Relaxed surfaces of BiCuLi2 (F-43m)

Miller indices refer to the conventional cell with roughly a = 6.4 Å. A slab's termination, or an adsorbate's site, needn't be the most stable one. Unless it was free, the lattice is the bulk crystal's, which may come from another functional.

A (110) slab (7 Bi, 7 Cu and 14 Li atoms), relaxed in r2SCAN:
28
Lattice="4.5829 0 0 0 6.4811 0 0 0 28.2086" pbc="T T F"
Bi 0 0.095 7.023
Li 2.291 5.125 7.23
Li 0 3.114 7.365
Cu 2.291 1.362 7.646
Cu 0 4.991 9.415
Li 0 1.483 9.473
Bi 2.291 3.314 9.48
Li 2.291 6.39 9.691
Li 0 3.245 11.703
Bi 0 0.01 11.831
Cu 2.291 1.644 11.82
Li 2.291 4.841 11.863
Li 2.291 0.029 14.104
Li 0 1.669 14.104
Bi 2.291 3.246 14.104
Cu 0 4.84 14.104
Li 2.291 4.841 16.345
Bi 0 0.01 16.378
Cu 2.291 1.644 16.389
Li 0 3.245 16.505
Li 2.291 6.39 18.518
Li 0 1.483 18.736
Bi 2.291 3.314 18.728
Cu 0 4.991 18.794
Cu 2.291 1.362 20.563
Li 0 3.114 20.844
Li 2.291 5.125 20.979
Bi 0 0.095 21.186

A (111) slab (4 Bi, 4 Cu and 8 Li atoms), relaxed in r2SCAN with the first 6 atoms held:
16
Lattice="4.5829 0 0 -2.2914 3.9689 0 0 0 28.4921" pbc="T T F"
Cu 0 0 11.907
Bi 0 2.646 12.843
Li 2.291 1.323 13.778
Li 0 0 14.714
Cu 0 2.646 15.649
Bi 2.291 1.323 16.585
Li 0 2.646 7.323
Cu 2.291 1.323 8.458
Bi 0 0 8.792
Li 0 2.646 10.051
Li 2.291 1.323 11.119
Li 0 0 17.58
Li 0 2.646 18.626
Cu 2.291 1.323 19.5
Bi 0 0 20.353
Li 0 2.646 21.373

A (331) slab (7 Bi, 7 Cu and 14 Li atoms), relaxed in r2SCAN with the first 10 atoms held:
28
Lattice="4.5829 0 0 2.2914 9.9881 0 0 0 24.4964" pbc="T T F"
Cu 2.291 8.937 10.575
Bi 4.583 7.36 10.947
Li 2.291 5.783 11.319
Li 4.583 4.206 11.691
Cu 2.291 2.628 12.062
Bi 4.583 1.051 12.434
Li 4.583 9.462 12.806
Li 2.291 7.885 13.178
Cu 4.583 6.308 13.549
Bi 2.291 4.731 13.921
Li 4.583 2.954 7.398
Bi 0 0.002 7.817
Cu 2.291 1.379 8.089
Li 4.583 8.615 8.315
Li 2.291 6.864 8.811
Bi 2.291 3.821 9.182
Cu 4.583 5.219 9.325
Li 4.583 2.015 9.852
Li 2.291 0.445 10.387
Li 4.583 2.973 14.372
Li 2.291 1.353 14.64
Cu 4.583 0.023 15.221
Bi 4.583 8.4 15.399
Li 2.291 7.026 15.85
Li 4.583 4.986 16.024
Cu 2.291 3.281 16.199
Bi 4.583 2.205 17.07
Li 2.291 0.579 17.29

A (210) slab (16 Bi, 16 Cu and 32 Li atoms), relaxed in r2SCAN:
64
Lattice="6.4811 0 0 0 14.4923 0 0 0 26.0538" pbc="T T F"
Bi 0.021 0.007 7.175
Li 3.205 0.155 7.226
Li 1.358 12.229 7.781
Li 4.458 5.49 7.986
Li 0.029 2.693 8.318
Cu 5.164 12.463 8.299
Bi 3.302 2.877 8.477
Cu 1.799 4.951 8.599
Bi 6.4 10.026 8.58
Li 1.483 7.727 8.832
Li 3.382 10.204 8.817
Li 4.958 0.667 9.401
Cu 1.542 0.759 9.381
Cu 4.981 8 9.623
Bi 3.181 13.016 10.05
Bi 6.384 5.763 10.153
Li 0.153 13.138 10.167
Li 3.248 5.868 10.434
Li 1.645 3.48 10.742
Cu 4.793 3.485 10.748
Cu 1.518 10.926 10.818
Li 4.994 10.928 10.862
Li 0.169 8.741 11.442
Bi 3.144 8.705 11.446
Li 3.238 1.384 11.537
Bi 6.479 1.43 11.638
Li 1.627 13.722 12.315
Cu 4.846 13.717 12.266
Li 4.911 6.692 12.369
Cu 1.579 6.57 12.469
Bi 3.244 4.38 12.966
Li 6.475 4.351 13.021
Li 3.234 11.591 13.033
Bi 0.004 11.561 13.088
Cu 4.819 9.372 13.584
Li 4.868 2.22 13.739
Li 1.67 9.25 13.685
Cu 1.605 2.225 13.788
Bi 3.239 0.019 14.415
Li 6.478 0.065 14.517
Li 3.41 7.201 14.611
Bi 6.385 7.236 14.608
Li 1.754 5.013 15.192
Cu 4.758 5.016 15.235
Cu 1.553 12.457 15.306
Li 4.886 12.461 15.312
Li 0.007 10.074 15.619
Li 3.394 2.803 15.886
Bi 3.143 10.179 15.901
Bi 6.422 2.925 16.004
Cu 1.74 7.942 16.431
Cu 4.783 0.691 16.673
Li 1.718 0.782 16.653
Li 0.141 5.737 17.237
Li 4.724 8.214 17.222
Bi 3.159 5.915 17.474
Cu 5.04 10.99 17.455
Bi 0.062 13.064 17.576
Li 3.269 13.248 17.735
Cu 1.924 3.478 17.754
Li 1.218 10.452 18.068
Li 4.599 3.713 18.273
Li 6.446 1.294 18.828
Bi 3.261 1.442 18.879
